Relaxed surfaces of ScTaC2 (Pnma)

Miller indices refer to the conventional cell with roughly a = 5.5 Å, b = 3.2 Å, c = 10.8 Å. A slab's termination, or an adsorbate's site, needn't be the most stable one. Unless it was free, the lattice is the bulk crystal's, which may come from another functional.

A (112) slab (32 C, 16 Sc and 16 Ta atoms), relaxed in r2SCAN:
64
Lattice="6.4605 0 0 -3.0269 12.2507 0 0 0 25.0429" pbc="T T F"
C 3.577 1.098 7.575
C 0.106 3.15 8.095
C 1.187 9.851 8.088
C 1.053 4.021 8.299
Ta 2.441 8.195 8.524
C 4.006 6.736 8.567
Ta 0.303 11.667 8.583
Ta 4.927 1.986 8.685
Sc 3.257 11.244 8.68
Sc -0.704 8.419 8.753
C 0.926 6.862 8.927
Sc 1.988 2.125 9.036
Sc -0.846 5.167 8.961
Ta 2.531 5.277 9.121
C 3.878 3.61 9.231
C 3.55 9.354 9.803
C -1.387 12.03 9.802
C 4.79 0.09 9.954
Ta 0.75 6.951 11.016
C -0.45 8.604 11.002
Sc 1.717 9.962 11.101
Ta -1.591 10.342 11.119
C 2.402 5.38 11.235
Sc 4.051 7.255 11.207
C -0.766 5.435 11.336
Ta 3.264 0.545 11.389
C 1.911 2.238 11.395
Sc 3.96 3.705 11.48
Sc -0.002 0.781 11.569
Ta 0.895 3.996 11.623
C 1.958 7.99 12.435
C 3.356 10.84 12.543
C 0.078 11.002 12.5
C 4.503 1.602 12.608
Ta -0.895 5.596 13.42
Sc 0.002 8.81 13.474
Sc 2.5 5.887 13.563
C 4.549 7.354 13.648
C 0.766 4.157 13.707
Ta 3.196 9.047 13.654
Sc 2.409 2.336 13.836
C 4.059 4.212 13.808
Ta -1.436 11.5 13.924
Sc 1.716 11.88 13.942
C 0.45 0.988 14.041
Ta 5.711 2.641 14.026
C 1.671 9.502 15.089
C 2.911 0.238 15.24
C -1.64 9.812 15.241
C 2.582 5.982 15.812
Ta 3.929 4.315 15.922
Sc 4.473 7.466 16.007
C 5.535 2.729 16.116
Sc 0.846 4.425 16.082
Sc 0.704 1.173 16.29
Ta 1.533 7.606 16.358
Sc 0.176 10.598 16.363
Ta 4.019 1.396 16.519
C 2.455 2.856 16.476
Ta 3.131 10.175 16.46
C -1.053 5.57 16.744
C -0.106 6.442 16.948
C 2.247 11.991 16.955
C 2.884 8.494 17.468

A (112) slab with H added as an adsorbate (32 C, 1 H, 16 Sc and 16 Ta atoms), relaxed in r2SCAN with the first 33 atoms held:
65
Lattice="6.4605 0 0 -3.0269 12.2507 0 0 0 25.0429" pbc="T T F"
C 3.577 1.098 6.325
C 0.106 3.15 6.845
C 1.187 9.851 6.838
C 1.053 4.021 7.049
C 4.006 6.736 7.317
Ta 2.441 8.195 7.274
Ta 0.303 11.667 7.333
Ta 4.927 1.986 7.435
Sc 3.257 11.244 7.43
Sc -0.704 8.419 7.503
Sc -0.846 5.167 7.711
C 0.926 6.862 7.677
Sc 1.988 2.125 7.786
Ta 2.531 5.277 7.871
C 3.878 3.61 7.981
C 3.55 9.354 8.553
C -1.387 12.03 8.552
C 4.79 0.09 8.704
Ta 0.75 6.951 9.766
C -0.45 8.604 9.752
Sc 1.717 9.962 9.851
Ta -1.591 10.342 9.869
C 2.402 5.38 9.985
Sc 4.051 7.255 9.957
Ta 3.264 0.545 10.139
C 1.911 2.238 10.145
C -0.766 5.435 10.086
Sc 3.96 3.705 10.23
Sc -0.002 0.781 10.319
Ta 0.895 3.996 10.373
C 1.958 7.99 11.185
C 3.356 10.84 11.293
C 0.078 11.002 11.25
C 4.501 1.594 11.363
Ta -0.894 5.594 12.177
Sc -0.011 8.796 12.219
Sc 2.496 5.886 12.309
C 4.54 7.353 12.383
Ta 3.193 9.047 12.411
C 0.776 4.156 12.461
C 4.057 4.206 12.548
Sc 2.406 2.333 12.579
Ta -1.433 11.499 12.674
Sc 1.718 11.883 12.692
C 0.458 0.989 12.784
Ta 5.717 2.645 12.764
C 1.673 9.5 13.867
C 2.928 0.228 13.991
C -1.656 9.818 14.001
C 2.589 5.971 14.574
Ta 3.923 4.308 14.661
Sc 4.487 7.454 14.696
C 5.509 2.692 14.842
Sc 0.844 4.439 14.813
Sc 0.705 1.175 15.036
Ta 1.506 7.58 15.05
Sc 0.156 10.582 15.116
C 2.442 2.839 15.233
Ta 3.113 10.191 15.207
Ta 4.003 1.392 15.296
C -1.065 5.557 15.447
C -0.118 6.45 15.61
C 2.277 11.995 15.701
C 2.817 8.503 16.333
H 3.11 8.176 17.336

A (112) slab with H added as an adsorbate (32 C, 1 H, 16 Sc and 16 Ta atoms), relaxed in r2SCAN with the first 33 atoms held:
65
Lattice="6.4605 0 0 -3.0269 12.2507 0 0 0 25.0429" pbc="T T F"
C 3.577 1.098 6.325
C 0.106 3.15 6.845
C 1.187 9.851 6.838
C 1.053 4.021 7.049
C 4.006 6.736 7.317
Ta 2.441 8.195 7.274
Ta 0.303 11.667 7.333
Ta 4.927 1.986 7.435
Sc 3.257 11.244 7.43
Sc -0.704 8.419 7.503
Sc -0.846 5.167 7.711
C 0.926 6.862 7.677
Sc 1.988 2.125 7.786
Ta 2.531 5.277 7.871
C 3.878 3.61 7.981
C 3.55 9.354 8.553
C -1.387 12.03 8.552
C 4.79 0.09 8.704
Ta 0.75 6.951 9.766
C -0.45 8.604 9.752
Sc 1.717 9.962 9.851
Ta -1.591 10.342 9.869
C 2.402 5.38 9.985
Sc 4.051 7.255 9.957
Ta 3.264 0.545 10.139
C 1.911 2.238 10.145
C -0.766 5.435 10.086
Sc 3.96 3.705 10.23
Sc -0.002 0.781 10.319
Ta 0.895 3.996 10.373
C 1.958 7.99 11.185
C 3.356 10.84 11.293
C 0.078 11.002 11.25
C 4.51 1.601 11.355
Ta -0.903 5.596 12.171
Sc 0.003 8.808 12.235
Sc 2.501 5.898 12.319
C 4.522 7.342 12.385
Ta 3.18 9.067 12.441
C 0.757 4.149 12.461
Sc 2.396 2.329 12.595
C 4.054 4.213 12.566
Ta -1.433 11.499 12.656
Sc 1.712 11.876 12.689
C 0.422 0.967 12.824
Ta 5.713 2.636 12.796
C 2.906 0.296 13.914
C 1.674 9.491 13.87
C -1.636 9.801 13.903
C 2.582 6.004 14.572
Ta 3.922 4.333 14.676
Sc 4.481 7.487 14.74
Sc 0.843 4.423 14.84
C 5.514 2.715 14.881
Sc 0.703 1.111 15.09
Ta 1.564 7.656 15.142
C 2.435 2.865 15.231
Sc 0.097 10.68 15.152
Ta 3.984 1.407 15.27
Ta 3.196 10.244 15.291
C -1.038 5.592 15.474
C -0.095 6.468 15.681
C 2.029 11.927 15.734
H -1.757 11.388 16.042
C 2.961 8.53 16.224

A (112) slab with Cl added as an adsorbate (32 C, 1 Cl, 16 Sc and 16 Ta atoms), relaxed in r2SCAN with the first 33 atoms held:
65
Lattice="6.4605 0 0 -3.0269 12.2507 0 0 0 25.0429" pbc="T T F"
C 3.577 1.098 6.325
C 0.106 3.15 6.845
C 1.187 9.851 6.838
C 1.053 4.021 7.049
C 4.006 6.736 7.317
Ta 2.441 8.195 7.274
Ta 0.303 11.667 7.333
Ta 4.927 1.986 7.435
Sc 3.257 11.244 7.43
Sc -0.704 8.419 7.503
Sc -0.846 5.167 7.711
C 0.926 6.862 7.677
Sc 1.988 2.125 7.786
Ta 2.531 5.277 7.871
C 3.878 3.61 7.981
C 3.55 9.354 8.553
C -1.387 12.03 8.552
C 4.79 0.09 8.704
Ta 0.75 6.951 9.766
C -0.45 8.604 9.752
Sc 1.717 9.962 9.851
Ta -1.591 10.342 9.869
C 2.402 5.38 9.985
Sc 4.051 7.255 9.957
Ta 3.264 0.545 10.139
C 1.911 2.238 10.145
C -0.766 5.435 10.086
Sc 3.96 3.705 10.23
Sc -0.002 0.781 10.319
Ta 0.895 3.996 10.373
C 1.958 7.99 11.185
C 3.356 10.84 11.293
C 0.078 11.002 11.25
C 4.504 1.603 11.358
Ta -0.899 5.601 12.161
Sc 0.008 8.809 12.24
Sc 2.495 5.891 12.316
C 4.54 7.354 12.406
Ta 3.191 9.041 12.403
C 0.755 4.161 12.456
Sc 2.387 2.327 12.611
C 4.061 4.213 12.559
Ta -1.431 11.504 12.679
Sc 1.735 11.884 12.712
C 0.433 0.982 12.802
Ta 5.709 2.646 12.776
C 1.661 9.468 13.844
C 2.932 0.287 13.922
C -1.64 9.828 13.99
C 2.56 5.983 14.564
Ta 3.912 4.282 14.66
Sc 0.828 4.423 14.825
Sc 4.444 7.449 14.771
C 5.462 2.687 14.857
Sc 0.608 1.13 15.092
C 2.417 2.898 15.119
Ta 1.509 7.6 15.128
Ta 3.118 10.156 15.189
Sc 0.152 10.67 15.168
Ta 3.887 1.345 15.351
C 2.231 11.975 15.547
C -1.086 5.554 15.561
C -0.14 6.425 15.74
C 2.871 8.475 16.221
Cl 2.294 0.1 17.021

A (112) slab with Cl added as an adsorbate (32 C, 1 Cl, 16 Sc and 16 Ta atoms), relaxed in r2SCAN with the first 33 atoms held:
65
Lattice="6.4605 0 0 -3.0269 12.2507 0 0 0 25.0429" pbc="T T F"
C 3.577 1.098 6.325
C 0.106 3.15 6.845
C 1.187 9.851 6.838
C 1.053 4.021 7.049
C 4.006 6.736 7.317
Ta 2.441 8.195 7.274
Ta 0.303 11.667 7.333
Ta 4.927 1.986 7.435
Sc 3.257 11.244 7.43
Sc -0.704 8.419 7.503
Sc -0.846 5.167 7.711
C 0.926 6.862 7.677
Sc 1.988 2.125 7.786
Ta 2.531 5.277 7.871
C 3.878 3.61 7.981
C 3.55 9.354 8.553
C -1.387 12.03 8.552
C 4.79 0.09 8.704
Ta 0.75 6.951 9.766
C -0.45 8.604 9.752
Sc 1.717 9.962 9.851
Ta -1.591 10.342 9.869
C 2.402 5.38 9.985
Sc 4.051 7.255 9.957
Ta 3.264 0.545 10.139
C 1.911 2.238 10.145
C -0.766 5.435 10.086
Sc 3.96 3.705 10.23
Sc -0.002 0.781 10.319
Ta 0.895 3.996 10.373
C 1.958 7.99 11.185
C 3.356 10.84 11.293
C 0.078 11.002 11.25
C 4.508 1.601 11.352
Ta -0.903 5.595 12.166
Sc 0.008 8.808 12.234
Sc 2.496 5.896 12.314
C 4.53 7.347 12.391
Ta 3.185 9.057 12.431
C 0.753 4.151 12.458
Sc 2.389 2.332 12.592
C 4.051 4.213 12.559
Ta -1.432 11.506 12.669
Sc 1.722 11.88 12.695
C 0.423 0.975 12.811
Ta 5.707 2.638 12.786
C 2.904 0.303 13.909
C 1.678 9.454 13.868
C -1.647 9.813 13.941
C 2.569 5.988 14.562
Ta 3.909 4.322 14.666
Sc 4.465 7.459 14.747
Sc 0.832 4.421 14.834
C 5.5 2.71 14.875
Sc 0.684 1.137 15.088
Ta 1.545 7.632 15.137
Sc 0.153 10.677 15.145
C 2.423 2.868 15.203
Ta 3.974 1.4 15.279
Ta 3.182 10.185 15.282
C -1.057 5.574 15.495
C 2.061 11.923 15.619
C -0.112 6.447 15.696
C 2.937 8.476 16.229
Cl -1.5 11.53 16.887
